Relaxed structures: AuAl with Pb on 4 of 12 Al sites

The cell and atoms relaxed within their starting symmetry. The learned potential PET-MAD chose the sites of any additives.

The crystal (Al8Au12Pb4), relaxed in r2SCAN:
{"group": "P-1", "cell": {"a": 7.336, "b": 7.63, "c": 9.847, "alpha": 100.9, "beta": 110.69, "gamma": 102.96}, "sites": [["Al", "2i", 0.0668, 0.2134, 0.5566], ["Al", "2i", 0.0892, 0.9646, 0.2224], ["Al", "2i", 0.4059, 0.9558, 0.8275], ["Al", "2i", 0.4115, 0.694, 0.4662], ["Au", "2i", 0.1852, 0.645, 0.6142], ["Au", "2i", 0.2001, 0.9853, 0.9987], ["Au", "2i", 0.2311, 0.3327, 0.3862], ["Au", "2i", 0.2723, 0.2442, 0.8269], ["Au", "2i", 0.2969, 0.0028, 0.5077], ["Au", "2i", 0.3383, 0.7757, 0.2084], ["Pb", "2i", 0.0684, 0.5431, 0.8583], ["Pb", "2i", 0.4339, 0.4091, 0.1741]]}
